Relaxed surfaces of TiTaMo (C2/m)

Miller indices refer to the conventional cell with roughly a = 9.7 Å, b = 4.5 Å, c = 5.6 Å, beta = 124.7°. A slab's termination, or an adsorbate's site, needn't be the most stable one. Unless it was free, the lattice is the bulk crystal's, which may come from another functional.

A (20-1) slab (4 Mo, 4 Ta and 4 Ti atoms), relaxed in RPBE:
12
Lattice="4.5331 0 0 2.2665 4.9322 0 0 0 21.9536" pbc="T T F"
Ti 2.267 2.665 7.605
Mo 4.533 4.171 7.606
Ta 4.533 0.738 7.67
Ti 2.267 0.799 9.706
Ta 4.533 2.606 9.813
Mo 2.267 4.185 9.891
Mo 4.533 0.901 12.063
Ta 2.267 2.48 12.14
Ti 4.533 4.287 12.248
Mo 2.267 0.915 14.348
Ti 4.533 2.42 14.349
Ta 2.267 4.348 14.284

A (20-1) slab with H added as an adsorbate (1 H, 8 Mo, 8 Ta and 8 Ti atoms), relaxed in RPBE with the first 12 atoms held:
25
Lattice="2.2665 4.9322 0 -6.7996 4.9322 0 0 0 21.9536" pbc="T T F"
Ta 0 0.738 6.42
Ti -2.267 2.665 6.355
Mo -4.533 4.171 6.356
Mo 0 4.171 6.356
Ta -2.267 5.67 6.42
Ti -4.533 7.597 6.355
Ti -4.533 5.731 8.456
Ti 0 5.731 8.456
Ta 0 2.606 8.563
Mo -2.267 4.185 8.641
Ta -2.267 7.538 8.563
Mo -4.533 9.117 8.641
Mo 0.001 0.901 10.808
Mo -2.271 5.84 10.83
Ta -2.272 2.476 10.878
Ta -4.536 7.416 10.897
Ti -4.534 4.288 11.003
Ti -0.013 4.285 10.998
Ta -4.534 9.273 13.038
Ti 0.007 2.417 13.089
Ta -2.266 4.358 13.052
Mo -4.592 5.858 13.108
Mo 0.013 5.867 13.099
Ti -2.245 7.368 13.119
H -1.566 5.837 14.262

A (20-1) slab with H added as an adsorbate (1 H, 8 Mo, 8 Ta and 8 Ti atoms), relaxed in RPBE with the first 12 atoms held:
25
Lattice="2.2665 4.9322 0 -6.7996 4.9322 0 0 0 21.9536" pbc="T T F"
Ta 0 0.738 6.42
Ti -2.267 2.665 6.355
Mo -4.533 4.171 6.356
Mo 0 4.171 6.356
Ta -2.267 5.67 6.42
Ti -4.533 7.597 6.355
Ti -4.533 5.731 8.456
Ti 0 5.731 8.456
Ta 0 2.606 8.563
Mo -2.267 4.185 8.641
Ta -2.267 7.538 8.563
Mo -4.533 9.117 8.641
Mo 0.01 0.908 10.815
Mo -2.276 5.836 10.823
Ta -2.262 2.478 10.895
Ta -4.532 7.415 10.887
Ti -4.538 4.28 10.978
Ti 0.002 4.292 11
Ta -2.284 4.36 13.027
Ti -0.002 2.432 13.098
Mo -0.01 5.845 13.109
Ti -2.209 7.377 13.075
Ta -4.522 9.259 13.053
Mo -4.547 5.909 13.16
H -5.05 7.544 14.14

A (20-1) slab with N added as an adsorbate (8 Mo, 1 N, 8 Ta and 8 Ti atoms), relaxed in RPBE with the first 12 atoms held:
25
Lattice="2.2665 4.9322 0 -6.7996 4.9322 0 0 0 21.9536" pbc="T T F"
Ta 0 0.738 6.42
Ti -2.267 2.665 6.355
Mo -4.533 4.171 6.356
Mo 0 4.171 6.356
Ta -2.267 5.67 6.42
Ti -4.533 7.597 6.355
Ti -4.533 5.731 8.456
Ti 0 5.731 8.456
Ta 0 2.606 8.563
Mo -2.267 4.185 8.641
Ta -2.267 7.538 8.563
Mo -4.533 9.117 8.641
Mo 0.009 0.911 10.82
Mo -2.271 5.808 10.797
Ta -4.537 7.466 10.826
Ta -2.251 2.453 10.908
Ti -4.521 4.29 11.021
Ti -0.011 4.29 11.016
Ta -2.381 4.308 13.049
Ti -0.062 2.48 13.143
Ti -2.205 7.218 13.125
Ta -4.418 9.25 13.072
Mo 0.03 5.747 13.157
Mo -4.593 6.227 13.166
N -4.523 4.211 13.371

A (20-1) slab (8 Mo, 8 Ta and 8 Ti atoms), relaxed in RPBE with the first 12 atoms held:
24
Lattice="2.2665 4.9322 0 -6.7996 4.9322 0 0 0 21.9536" pbc="T T F"
Ta 0 0.738 6.42
Ti -2.267 2.665 6.355
Mo -4.533 4.171 6.356
Mo 0 4.171 6.356
Ta -2.267 5.67 6.42
Ti -4.533 7.597 6.355
Ti -4.533 5.731 8.456
Ti 0 5.731 8.456
Ta 0 2.606 8.563
Mo -2.267 4.185 8.641
Ta -2.267 7.538 8.563
Mo -4.533 9.117 8.641
Mo 0 0.902 10.811
Mo -2.268 5.836 10.81
Ta -2.266 2.48 10.891
Ta -4.533 7.413 10.891
Ti -4.535 4.286 10.999
Ti -0.003 4.286 11
Ta -2.272 4.347 13.03
Ta -4.538 9.28 13.032
Ti 0.002 2.415 13.099
Mo -4.535 5.85 13.1
Mo -0.003 5.848 13.1
Ti -2.265 7.349 13.099
